Relaxed crystal structures

LaSiH (Cmcm), relaxed in r2SCAN+rVV10:
{"group": "Cmcm", "cell": {"a": 4.302, "b": 12.382, "c": 4.03}, "sites": [["La", "4c", 0, 0.3536, 0.25], ["Si", "4c", 0, 0.0532, 0.25], ["H", "4c", 0, 0.7567, 0.25]]}

La2MgSi2 (P4/mbm), relaxed in r2SCAN+rVV10:
{"group": "P4/mbm", "cell": {"a": 7.504, "c": 4.49}, "sites": [["La", "4h", 0.1802, 0.6802, 0.5], ["Si", "4g", 0.3871, 0.8871, 0], ["Mg", "2a", 0, 0, 0]]}

La2MgSi2 (P4/mbm), relaxed in PBEsol:
{"group": "P4/mbm", "cell": {"a": 7.437, "c": 4.427}, "sites": [["La", "4h", 0.1797, 0.6797, 0.5], ["Si", "4g", 0.386, 0.886, 0], ["Mg", "2a", 0, 0, 0]]}

La2SiBr2 (C2/m), relaxed in r2SCAN+rVV10:
{"group": "I2/m", "cell": {"a": 12.319, "b": 4.212, "c": 12.303, "beta": 99.08}, "sites": [["La", "4i", 0.0728, 0, 0.1517], ["La", "4i", 0.2393, 0, 0.9187], ["Si", "4i", 0.5879, 0, 0.469], ["Br", "4i", 0.3386, 0, 0.1606], ["Br", "4i", 0.8908, 0, 0.3196]]}

La2SiCl2 (C2/m), relaxed in r2SCAN+rVV10:
{"group": "I2/m", "cell": {"a": 11.714, "b": 4.198, "c": 11.934, "beta": 99.39}, "sites": [["La", "4i", 0.0744, 0, 0.158], ["La", "4i", 0.2524, 0, 0.9213], ["Si", "4i", 0.5929, 0, 0.4703], ["Cl", "4i", 0.3404, 0, 0.163], ["Cl", "4i", 0.8877, 0, 0.3119]]}

La3Si2I2 (Immm), relaxed in r2SCAN+rVV10:
{"group": "Immm", "cell": {"a": 6.763, "b": 4.23, "c": 15.752}, "sites": [["La", "2a", 0, 0, 0], ["La", "4j", 0.5, 0, 0.1231], ["Si", "4f", 0.3255, 0.5, 0], ["I", "4i", 0, 0, 0.2088]]}

La2MgSi2I2 (Immm), relaxed in r2SCAN+rVV10:
{"group": "Immm", "cell": {"a": 6.17, "b": 4.124, "c": 15.908}, "sites": [["Mg", "2a", 0, 0, 0], ["La", "4j", 0.5, 0, 0.1256], ["Si", "4f", 0.3078, 0.5, 0], ["I", "4i", 0, 0, 0.2047]]}

La6Si4I5 (Amm2), relaxed in r2SCAN+rVV10:
{"group": "Amm2", "cell": {"a": 11.955, "b": 4.277, "c": 19.651}, "sites": [["La", "2a", 0, 0, 0], ["La", "2a", 0, 0, 0.8066], ["La", "4c", 0.291, 0, 0.9121], ["La", "4c", 0.2578, 0, 0.1092], ["Si", "4c", 0.1955, 0, 0.5097], ["Si", "4c", 0.1036, 0, 0.3988], ["I", "2a", 0, 0, 0.1729], ["I", "4c", 0.2752, 0, 0.7394], ["I", "2b", 0.5, 0, 0.0419], ["I", "2b", 0.5, 0, 0.3613]]}

LaYSiI2 (C2/m), relaxed in r2SCAN+rVV10:
{"group": "I2/m", "cell": {"a": 12.903, "b": 4.192, "c": 12.143, "beta": 96.79}, "sites": [["La", "4i", 0.0729, 0, 0.1517], ["Y", "4i", 0.2128, 0, 0.9064], ["Si", "4i", 0.5822, 0, 0.4625], ["I", "4i", 0.3375, 0, 0.1407], ["I", "4i", 0.8839, 0, 0.3407]]}

La2SiICl (C2/m), relaxed in r2SCAN+rVV10:
{"group": "I2/m", "cell": {"a": 12.581, "b": 4.225, "c": 12.231, "beta": 103.39}, "sites": [["La", "4i", 0.0793, 0, 0.1572], ["La", "4i", 0.2351, 0, 0.9276], ["Si", "4i", 0.5853, 0, 0.471], ["Cl", "4i", 0.3255, 0, 0.1689], ["I", "4i", 0.906, 0, 0.3379]]}

La2SiBr2 (P21/m), relaxed in r2SCAN+rVV10:
{"group": "P2_1/m", "cell": {"a": 8.696, "b": 4.052, "c": 8.148, "beta": 92.73}, "sites": [["La", "2e", 0.9038, 0.25, 0.2987], ["La", "2e", 0.725, 0.25, 0.8501], ["Si", "2e", 0.0682, 0.25, 0.9708], ["Br", "2e", 0.2425, 0.25, 0.4534], ["Br", "2e", 0.557, 0.25, 0.1852]]}

La2SiBr2 (P21/m), relaxed in PBEsol:
{"group": "P2_1/m", "cell": {"a": 8.637, "b": 4, "c": 8.052, "beta": 92.38}, "sites": [["La", "2e", 0.9032, 0.25, 0.3036], ["La", "2e", 0.7238, 0.25, 0.8504], ["Si", "2e", 0.0687, 0.25, 0.9691], ["Br", "2e", 0.2407, 0.25, 0.4484], ["Br", "2e", 0.5589, 0.25, 0.1848]]}

CaLa3Si2I4 (Pm), relaxed in r2SCAN:
{"group": "Pm", "cell": {"a": 9.195, "b": 4.122, "c": 8.844, "beta": 90.55}, "sites": [["La", "1a", 0.908, 0, 0.279], ["Ca", "1b", 0.1124, 0.5, 0.7346], ["La", "1a", 0.748, 0, 0.8759], ["La", "1b", 0.2657, 0.5, 0.1437], ["Si", "1a", 0.0729, 0, 0.9739], ["Si", "1b", 0.9441, 0.5, 0.0308], ["I", "1a", 0.2176, 0, 0.4626], ["I", "1b", 0.8059, 0.5, 0.5639], ["I", "1a", 0.5582, 0, 0.2007], ["I", "1b", 0.4536, 0.5, 0.8164]]}
